Relaxed structures: amorphous Sb6Se73S21

A learned potential made each cell by melting and quenching, and DFT then relaxed it at 0 K.

A cell of the glass, with its volume free (21 S, 6 Sb and 73 Se atoms), relaxed in r2SCAN+rVV10:
100
Lattice="14.4529 0 0 0 14.4529 0 0 0 14.4529" pbc="T T T"
Se 12.521 10.793 0.287
Se 4.33 4.419 0.442
S 8.209 13.844 0.627
Se 10.378 10.989 1.185
Se 2.163 12.627 1.23
Se 9.712 7.787 1.615
Se 5.065 12.38 1.601
Sb 4.099 2.02 1.824
Se 7.518 8.568 1.753
Se 1.719 0.286 1.91
Se 8.888 5.515 1.874
Se 1.853 7.326 1.873
Se 10.643 4.029 1.952
S 4.538 10.316 2.118
Se 7.494 12.442 2.143
S 13.142 13.857 2.604
S 12.447 1.283 2.74
Se 6.378 1.614 2.846
S 2.279 5.281 2.842
S 0.132 9.78 3.125
Se 14.131 2.663 3.281
Se 10.47 10.631 3.528
Se 12.716 7.005 3.59
Se 5.902 4.915 3.805
Se 5.019 7.082 4.036
Se 3.832 10.259 4.215
Sb 1.515 11.5 4.174
S 3.005 2.622 4.622
Se 10.642 12.703 4.629
Se 1.54 6.098 4.694
Se 12.989 13.057 4.699
Sb 1.206 1.028 4.86
Se 7.973 4.951 4.887
Sb 13.113 9.207 4.979
Se 11.42 5.719 5.069
Se 4.603 13.587 5.162
Sb 5.522 1.593 5.432
Se 9.531 1.387 5.78
Se 3.528 7.03 5.814
Se 13.098 4.451 6.13
Se 7.664 0.054 6.202
Se 2.685 13.717 6.451
Se 0.466 8.493 6.746
Se 1.301 10.706 6.701
Se 7.026 7.693 6.788
Se 10.643 8.397 6.929
Se 12.663 1.53 7.057
S 0.363 1.853 7.133
Se 7.386 3.995 7.052
Se 3.86 4.399 7.235
Se 9.251 11.835 7.439
Se 9.46 3.019 7.492
Se 8.995 7.014 7.871
Se 3.912 2.048 8.018
Se 13.909 5.571 8.046
S 6.028 10.953 8.127
S 12.525 13.942 8.096
Se 10.921 10.351 8.2
Se 5.792 8.766 8.483
S 7.7 11.656 9.042
Se 4.641 5.438 9.205
Se 6.781 0.17 9.293
Se 3.251 12.522 9.257
Se 5.863 2.323 9.423
Se 10.792 14.113 9.354
Se 1.127 13.557 9.491
S 1.907 7.579 9.675
Se 12.857 4.862 10.018
Se 11.132 6.403 10.43
Se 2.722 5.656 10.545
Se 14.293 11.899 10.47
Se 8.834 8.829 10.901
S 1.851 8.891 11.182
Se 11.438 0.988 11.3
Se 8.457 3.294 11.267
Sb 12.595 8.399 11.307
Se 3.945 9.652 11.479
Se 3.664 11.961 11.513
S 6.183 14.398 11.54
Se 2.547 2.297 11.712
Se 0.27 1.712 11.761
Se 9.237 1.101 11.952
S 8.143 7.05 12.008
Se 10.539 9.682 12.303
Se 6.741 12.455 12.343
Se 0.449 12.246 12.783
Se 5.194 3.849 12.874
S 6.408 7.658 12.995
Se 0.597 6.132 13.124
Se 2.909 0.486 13.299
Se 7.591 3.996 13.296
S 8.699 12.764 13.403
Se 13.162 7.412 13.64
S 12.639 3.989 13.681
Se 14.028 2.25 13.941
Se 13.008 12.995 13.87
Se 2.394 7.361 14.098
S 6.938 9.227 14.155
S 4.833 0.728 14.265
S 10.819 3.321 14.273

A cell of the glass, with its volume free (21 S, 6 Sb and 73 Se atoms), relaxed in r2SCAN+rVV10:
100
Lattice="14.4488 0 0 0 14.4488 0 0 0 14.4488" pbc="T T T"
S 4.082 9.672 0.113
Se 7.886 9.691 0.243
Se 12.119 5.612 0.358
Se 12.91 11.768 0.443
Se 13.76 13.922 0.812
Se 8.298 3.723 1.158
Se 3.705 5.378 1.151
S 2.084 3.927 1.357
Se 4.906 0.228 1.552
Se 9.333 10.897 1.559
Se 6.752 13.249 1.599
Se 3.08 13.192 1.683
Se 11.467 2.245 1.911
Se 9.704 0.696 2.244
Se 4.692 9.459 2.244
S 0.64 4.767 2.637
Se 6.574 3.131 2.655
Se 10.917 8.101 3.044
Se 1.423 8.137 3.163
Se 2.691 10.12 3.324
Se 12.472 9.718 3.505
Se 10.704 13.467 3.544
Se 14.322 3.062 3.728
S 11.833 6.366 4.237
Se 7.287 6.905 4.152
Se 0.349 13.356 4.22
Se 2.925 1.299 4.351
S 9.579 4.032 4.405
Se 3.962 5.002 4.527
Sb 7.117 4.438 4.856
S 2.424 13.729 4.986
Sb 4.908 7.371 5.095
S 6.13 11.253 5.143
Se 5.747 13.448 5.122
S 1.269 7.243 5.159
Se 0.216 11.276 5.164
Se 11.621 11.008 5.411
S 10.456 5.578 5.456
Se 1.315 2.58 5.552
Se 9.375 10.419 5.616
Se 10.714 0.056 5.736
Se 8.706 1.183 5.832
Se 14.185 8.362 6.351
S 5.176 10.485 6.749
Se 12.338 3.042 6.876
Se 7.044 14.29 6.887
Sb 3.092 4.994 7.037
Se 9.471 8.537 7.045
S 3.983 2.762 7.619
Se 5.079 6.579 7.595
Se 13.922 0.071 7.822
Se 13.49 4.883 7.753
Se 1.035 9.087 8.162
Se 2.856 12.676 8.187
Se 13.218 12.421 8.369
Se 1.78 0.26 8.509
Se 6.589 11.117 8.486
Se 9.188 2.853 8.735
Se 11.586 5.927 8.679
Se 11.444 2.026 8.802
Sb 5.973 3.141 8.952
Se 12.414 9.549 8.972
Se 10.054 9.48 9.107
Se 6.861 9.023 9.479
Se 0.805 7.235 9.601
Se 9.441 13.683 9.759
Se 5.585 0.737 10.002
Se 1.659 3.179 10.107
S 2.979 5.017 10.081
Se 3.475 12.22 10.43
Sb 12.768 7.432 10.469
Se 8.219 5.976 10.68
Se 3.636 8.482 10.72
S 13.04 12.485 10.72
Se 8.665 3.629 10.904
Se 8.205 12.1 10.87
Se 14.134 3.994 11.04
Se 4.871 4.466 10.986
S 5.68 9.036 11.339
Se 2.339 10.413 11.299
S 12.797 14.339 11.269
Se 10.487 0.399 11.481
Se 9.829 7.129 11.908
Se 5.436 1.163 12.294
Se 10.457 10.638 12.349
S 7.409 0.669 13.109
S 0.479 4.224 13.154
Se 11.165 4.144 13.294
Se 11.474 8.929 13.631
Se 0.935 14.286 13.591
Se 14.203 6.171 13.736
Se 7.265 12.982 13.666
S 3.242 6.57 13.75
S 7.242 4.549 13.87
Se 12.134 2.079 14.135
S 2.418 12.73 14.098
Se 6.779 6.656 14.213
Sb 10.478 12.521 14.164
Se 9.109 7.586 14.268
S 2.509 8.392 14.318

A cell of the glass, with its volume free (21 S, 6 Sb and 73 Se atoms), relaxed in r2SCAN+rVV10:
100
Lattice="14.5669 0 0 0 14.5669 0 0 0 14.5669" pbc="T T T"
Se 11.375 9.928 0.086
S 11.103 0.638 0.296
Se 0.181 9.012 0.287
Se 6.562 7.4 0.539
S 3.971 12.656 0.546
S 10.599 4.126 0.708
Se 2.02 6.006 0.718
Se 8.391 3.929 0.786
Se 5.706 11.447 0.791
Se 11.157 6.199 1.066
Sb 1.242 2.436 1.167
Se 5.174 4.445 1.476
Se 4.503 2.209 2.238
Se 0.593 10.283 2.189
Se 4.653 9.816 2.272
Se 10.457 0.701 2.433
Se 14.228 0.779 2.357
Se 10.861 9.865 2.376
Se 7.381 7.325 2.649
Se 3.567 13.778 2.577
Sb 12.318 2.453 3.096
S 12.336 8.388 3.141
Se 7.252 14.322 3.428
Se 11.216 6.539 3.501
Se 6.391 9.4 3.668
S 0.809 8.803 3.886
Se 5.285 13.106 3.955
S 9.821 3.899 4.094
Se 12.085 12.903 4.184
S 4.023 2.657 4.322
Sb 7.363 3.413 4.318
Se 2.26 4.094 4.268
Se 0.843 12.61 4.285
Se 2.76 9.011 4.775
S 7.573 1.112 5.14
Se 1.326 0.196 5.187
Se 9.496 9.461 5.315
Se 8.884 11.706 5.369
S 13.687 11.789 5.35
Se 4.846 6.209 5.527
Se 12.333 1.77 5.592
S 10.59 13.12 5.74
Se 10.529 3.281 6.134
Se 1.167 3.424 6.188
Se 2.709 11.017 6.181
S 6.855 6.239 6.421
Se 13.536 7.893 6.694
Se 7.308 4.097 6.826
Se 11.355 7.051 6.894
Se 2.688 14.326 7.063
Se 3.256 6.248 7.273
S 9.908 8.638 7.387
Se 6.192 10.568 7.372
S 6.397 13.936 7.85
Se 2.799 4.06 7.874
Se 3.938 10.089 7.955
Se 9.316 0.964 8.604
S 14.49 7.267 8.658
Se 0.995 14.094 8.696
Se 0.054 1.693 8.812
Se 12.597 13.06 8.801
S 11.007 2.343 8.901
Se 6.926 12.045 9.002
Se 10.471 11.922 9.11
Se 5.97 1.02 9.212
Se 1.194 8.85 9.37
Se 10.124 4.259 9.606
Sb 5.846 7.627 9.683
Se 11.858 8.925 9.978
Se 3.88 0.447 10.14
Se 6.498 5.093 10.104
Se 8.044 8.841 10.456
Se 13.714 4.494 10.722
Se 9.086 14.339 10.659
S 10.81 10.746 10.876
S 4.562 4.405 11.006
Se 3.252 6.191 11.05
Se 0.033 10.269 11.004
Se 13.373 13.321 10.987
Sb 0.346 2.252 11.345
Sb 11.405 4.009 11.847
Se 12.574 7.873 11.915
Se 12.808 0.81 12.001
Se 4.705 7.801 11.999
Se 1.944 10.837 12.212
S 4.472 14.338 12.175
Se 7.253 9.948 12.391
Se 8.822 1.243 12.458
S 6.938 2.479 12.468
Se 10.748 6.48 12.471
Se 7.743 4.419 13.098
Se 3.961 1.391 13.547
Se 0.555 5.421 13.571
Se 2.169 8.928 13.605
Se 10.667 13.27 14.035
S 1.934 0.605 14.22
Se 8.234 8.939 14.223
Se 13.844 3.532 14.348
S 3.795 4.838 14.428
Se 12.607 11.884 14.376

A cell of the glass, with its volume free (21 S, 6 Sb and 73 Se atoms), relaxed in r2SCAN+rVV10:
100
Lattice="14.489 0 0 0 14.489 0 0 0 14.489" pbc="T T T"
S 3.465 11.354 0.084
S 11.565 12.774 0.167
Se 7.368 9.886 0.264
S 8.63 2.974 0.362
S 4.816 4.715 0.362
Se 12.163 1.977 0.624
Se 3.067 1.229 0.739
S 1.697 11.99 0.84
S 9.861 12.536 1.243
Se 9.422 10.335 1.283
Se 13.295 3.908 1.388
Se 8.792 6.444 1.394
Se 3.855 8.141 1.526
Se 10.112 1.987 1.733
Se 2.054 6.705 1.664
Se 12.321 7.536 2.209
Se 2.824 3.012 2.365
S 6.722 12.124 2.669
Se 6.987 1.033 2.818
Se 10.617 6.073 2.836
Se 4.87 13.264 2.892
Se 13.149 13.017 3.399
Se 14.105 3.34 3.504
Se 3.321 11.496 3.493
Se 13.166 10.749 3.657
Sb 1.368 0.222 3.949
Se 4.985 5.372 3.953
S 6.185 8.67 4.078
Se 3.562 1.653 4.178
Se 10.963 13.699 4.164
Se 1.248 8.322 4.305
Se 7.914 7.642 4.63
Se 7.72 12.264 4.597
Se 7.861 0.235 4.702
Se 7.048 5.216 4.817
Se 1.488 6.146 5.132
Se 10.734 2.674 5.206
Se 12.611 4.079 5.205
Se 2.172 12.573 5.238
Se 12.822 7.976 5.548
S 5.1 9.285 5.898
Se 14.073 9.997 5.863
S 0.228 1.06 5.96
Se 3.615 5.743 5.974
Se 11.246 0.547 6.065
S 5.465 12.468 6.502
S 5.616 14.383 6.577
Se 11.075 8.369 7.117
Se 12.436 11.567 7.21
Sb 2.722 2.774 7.363
Se 9.195 5.511 7.401
Se 6.064 8.261 7.514
S 5.166 3.062 7.729
Se 2.547 10.574 7.814
Se 2.381 8.234 7.9
Sb 0.627 14.038 7.857
Se 8.477 13.199 7.966
Se 9.283 3.337 8.145
Se 7.981 9.503 8.095
Se 6.869 0.498 8.366
Se 11.199 6.427 8.386
S 2.694 0.603 8.608
S 0.39 7.628 8.608
Se 13.87 3.098 8.848
S 3.934 4.033 9.124
Se 13.25 0.853 9.171
Se 13.382 11.101 9.27
Se 10.07 13.756 9.568
S 3.527 11.091 9.707
Se 7.209 11.035 9.758
Se 11.924 9.403 10.247
Se 8.616 3.712 10.406
S 0.534 7.64 10.671
S 3.959 7.2 10.981
Se 13.974 3.766 11.116
Sb 4.482 1.342 11.16
Se 1.95 6.074 11.186
Se 1.947 10.953 11.249
Se 6.188 9.606 11.344
Se 11.959 4.885 11.455
Se 5.426 5.743 11.629
Se 7.75 0.894 11.742
Se 10.46 3.034 11.652
Sb 9.559 12.196 11.662
Sb 1.549 13.5 11.71
Se 2.474 2.848 11.971
S 3.875 13.8 12.412
Se 11.852 9.979 12.512
Se 7.341 13.171 12.57
Se 7.805 8.681 12.751
Se 11.131 13.975 12.822
Se 6.18 2.11 12.999
Se 1.39 1.612 13.675
Se 13.654 8.92 13.671
Se 0.229 12.349 13.674
S 5.777 6.179 13.793
Se 3.449 9.237 13.952
Se 9.425 4.897 14.213
Se 12.825 6.883 14.416
Se 2.682 5.076 14.487

A cell of the glass, with its volume free (21 S, 6 Sb and 73 Se atoms), relaxed in r2SCAN+rVV10:
100
Lattice="14.4975 0 0 0 14.4975 0 0 0 14.4975" pbc="T T T"
Se 0.945 7.011 0.189
Se 10.928 4.087 0.269
Se 3.162 0.492 0.397
Se 13.111 7.372 0.403
S 7.871 10.511 0.398
Se 7.43 4.902 0.522
Se 10.679 12.764 0.516
Se 4.686 11.726 0.681
Se 14.312 3.379 0.932
Se 4.976 7.638 1.102
Se 11.911 5.772 1.641
S 8.096 6.531 1.825
Se 0.924 10.789 1.768
Sb 7.892 1.77 2.028
Se 4.34 13.742 1.963
Se 1.734 3.798 2.118
Se 7.51 13.713 2.212
Se 10.736 9.692 2.476
Se 7.507 10.165 2.508
Se 5.041 10.29 2.552
Se 9.838 13.475 2.578
S 0.512 0.505 2.925
Se 5.471 2.388 2.895
Se 13.693 11.89 2.98
Se 12.846 1.029 3.181
S 2.063 9.77 3.349
Se 1.337 7.688 3.363
Sb 4.815 6.627 3.621
Se 7.369 5.698 3.729
S 12.458 10.355 3.85
Se 1.629 2.075 3.883
Se 10.109 8.048 3.973
Se 10.82 4.384 4.577
S 5.071 8.622 4.784
Se 14.101 7.756 4.999
Se 12.061 14.307 5.033
Se 12.966 3.57 5.176
S 8.473 1.555 5.267
Se 6.547 12.839 5.348
Sb 5.976 1.949 5.408
S 4.426 12.236 5.387
Se 8.608 9.018 5.541
Se 3.081 13.872 5.951
Se 9.41 3.361 6.157
S 6.05 4.337 6.226
Se 3.838 4.583 6.174
Se 0.693 6.211 6.481
Se 14.232 11.188 6.716
Se 13.547 0.471 6.79
Sb 10.401 10.196 7.027
Se 13.478 4.769 7.139
Se 11.676 7.909 7.068
Se 1.961 10.837 7.336
Se 7.326 12.467 7.566
Se 3.433 7.595 7.906
Se 13.334 12.978 7.994
S 5.525 8.244 8.115
S 7.131 0.066 8.315
Se 2.96 13.652 8.327
Se 9.11 0.946 8.462
Se 3.116 4.417 8.48
S 13.218 8.546 8.565
S 2.197 2.476 8.737
Se 2.138 9.188 9.048
Se 3.934 1.115 9.161
Se 9.149 9.803 9.258
S 10.249 4.081 9.518
Sb 7.704 4.194 9.454
S 13.532 6.961 9.742
S 8.039 6.61 9.82
Se 9.338 12.077 10.041
Se 6.128 7.614 10.185
Se 4.564 10.942 10.472
Se 14.263 11.113 10.579
Se 9.245 0.696 10.87
S 11.864 7.005 11.01
Se 11.397 4.875 11.234
Se 1.455 12.848 11.236
Se 11.431 1.407 11.318
Se 5.837 12.756 11.256
Se 6.35 3.989 11.669
Se 7.939 11.96 11.913
S 0.45 3.088 12.065
Se 2.216 4.449 12.166
S 12.385 14.138 12.241
Se 14.377 9.685 12.335
Se 1.261 6.56 12.371
Se 3.669 10.07 12.409
Sb 6.256 1.5 12.505
Se 10.884 10.271 12.491
Se 2.305 11.982 13.129
Se 10.041 8.171 13.272
Se 9.358 5.037 13.357
Se 7.779 8.705 13.598
S 0.456 1.995 13.774
Se 12.741 10.611 13.839
S 8.142 1.674 14.052
Se 4.442 2.343 14.177
Se 5.09 5.626 14.446
Se 12.329 14.425 14.409

A cell of the glass, with its volume free (21 S, 6 Sb and 73 Se atoms), relaxed in r2SCAN+rVV10:
100
Lattice="14.4166 0 0 0 14.4166 0 0 0 14.4166" pbc="T T T"
Se 6.198 2.778 0.023
Se 7.092 4.89 -0.001
Se 13.177 13.369 0.046
Se 3.192 0.901 0.391
S 4.353 7.242 0.613
Se 10.224 3.882 0.732
Se 10.362 7.443 0.664
S 6.142 8.206 0.761
S 7.363 13.939 1.016
Sb 9.684 9.937 1.152
Se 5.181 11.351 1.293
Se 11.625 12.942 1.815
Se 8.713 0.865 2.032
Se 1.524 10.558 2.163
Se 11.985 10.657 2.231
Se 0.906 4.858 2.35
Se 7.114 5.509 2.31
Se 11.82 4.335 2.354
Se 0.459 7.142 2.35
Se 7.074 12.151 2.387
Se 1.323 12.91 2.521
Sb 9.384 6.749 2.947
Se 3.503 13.379 3.129
Se 8.481 9.189 3.336
Se 3.155 2.438 3.465
Se 3.015 4.762 3.542
S 13.128 7.596 3.625
Se 7.298 1.832 3.704
Se 11.205 2.795 4.041
Se 5.221 7.971 4.238
Se 2.958 8.065 4.904
Se 9.728 12.51 4.971
Se 14.357 1.499 5.115
S 3.197 12.495 5.222
Se 5.604 4.527 5.443
S 6.491 6.557 5.44
Se 2.225 1.653 5.496
Sb 11.252 10.447 5.535
Se 13.434 11.908 5.475
Sb 11.858 13.957 5.478
Se 8.469 1.308 5.689
Sb 9.348 3.776 5.664
Se 13.746 8.132 5.709
Se 13.565 3.606 6.038
Se 5.153 12.596 6.077
S 10.398 6.789 6.198
S 5.177 0.406 6.631
Se 2.455 9.541 6.65
Se 3.814 4.885 6.944
Se 12.479 6.526 6.919
Se 7.933 9.04 7.509
Se 5.602 8.648 7.734
Se 0.573 3.871 7.913
Se 10.591 3.56 7.961
Se 9.132 7.043 8.048
Sb 8.602 12.09 7.991
S 11.865 13.967 7.969
Se 10.747 10.621 8.144
S 6.382 0.499 8.223
S 1.527 8.137 8.194
Se 1.272 0.262 8.407
Se 1.851 12.473 8.514
Se 9.821 14.397 8.575
Se 4.778 5.33 9.034
Se 8.499 3.35 9.143
Se 14.32 11.167 9.137
S 13.69 3.945 9.677
S 5.269 9.308 9.816
Se 1.362 9.499 9.91
Se 5.528 11.494 9.926
S 5.209 0.444 9.966
S 7.663 11.846 10.333
Se 13.393 1.879 10.497
Se 4.063 3.671 10.546
Se 7.348 6.827 10.534
Se 1.16 1.138 10.644
Se 12.107 7.023 10.643
S 5.699 2.194 10.869
Se 8.55 4.745 10.989
Se 1.471 5.724 11.077
Se 9.578 9.488 11.383
Se 11.143 12.793 11.353
S 11.619 8.768 11.884
Se 10.279 2.149 12.019
Se 2.785 7.455 11.958
Se 8.414 0.617 12.145
Se 11.688 5.347 12.241
S 8.159 7.99 12.202
S 2.106 12.715 12.343
Se 12.606 11.756 12.881
Se 3.819 13.943 12.911
Se 0.801 4.52 12.963
S 2.512 10.798 13.029
Se 9.473 13.215 13.044
Se 4.478 6.21 13.075
Se 13.417 5.78 13.773
Se 11.323 2.028 14.056
Se 3.764 3.045 14.137
S 6.045 9.981 14.164
Se 0.876 10.181 14.373
